Relaxed crystal structures

Ca4AgIn12 (Im-3m), relaxed in r2SCAN:
{"group": "Im-3m", "cell": {"a": 9.565}, "sites": [["Ca", "8c", 0.25, 0.25, 0.25], ["Ag", "2a", 0, 0, 0], ["In", "12d", 0.25, 0, 0.5], ["In", "12e", 0.2913, 0, 0]]}

Ca6AuIn2 (P42/mnm), relaxed in r2SCAN:
{"group": "P4_2/mnm", "cell": {"a": 10.226, "c": 5.359}, "sites": [["Ca", "4f", 0.384, 0.384, 0], ["Ca", "8i", 0.0349, 0.2983, 0], ["Au", "2a", 0, 0, 0], ["In", "4g", 0.2865, 0.7135, 0]]}

Ca6AuIn2 (P-62m), relaxed in r2SCAN:
{"group": "P-62m", "cell": {"a": 8.928, "c": 4.13}, "sites": [["Ca", "3f", 0.2472, 0, 0], ["Ca", "3g", 0.5957, 0, 0.5], ["Au", "1b", 0, 0, 0.5], ["In", "2c", "1/3", "2/3", 0]]}

Sr2Ag6In (P-3m1), relaxed in revTPSS:
{"group": "P-3m1", "cell": {"a": 6.065, "c": 6.34}, "sites": [["Sr", "2d", "1/3", "2/3", 0.1515], ["Ag", "6i", 0.1777, 0.8223, 0.6633], ["In", "1a", 0, 0, 0]]}

Mg2Ag6In (I4/mmm), relaxed in r2SCAN:
{"group": "I4/mmm", "cell": {"a": 3.391, "c": 28.374}, "sites": [["In", "2a", 0, 0, 0], ["Mg", "4e", 0, 0, 0.3314], ["Ag", "4e", 0, 0, 0.1147], ["Ag", "4e", 0, 0, 0.2225], ["Ag", "4e", 0, 0, 0.4403]]}

MgAg3In3 (Ia-3d), relaxed in r2SCAN:
{"group": "Ia-3d", "cell": {"a": 13.335}, "sites": [["Mg", "16a", 0, 0, 0], ["In", "48f", 0.0111, 0, 0.25], ["Ag", "48g", 0.125, 0.3708, 0.8792]]}
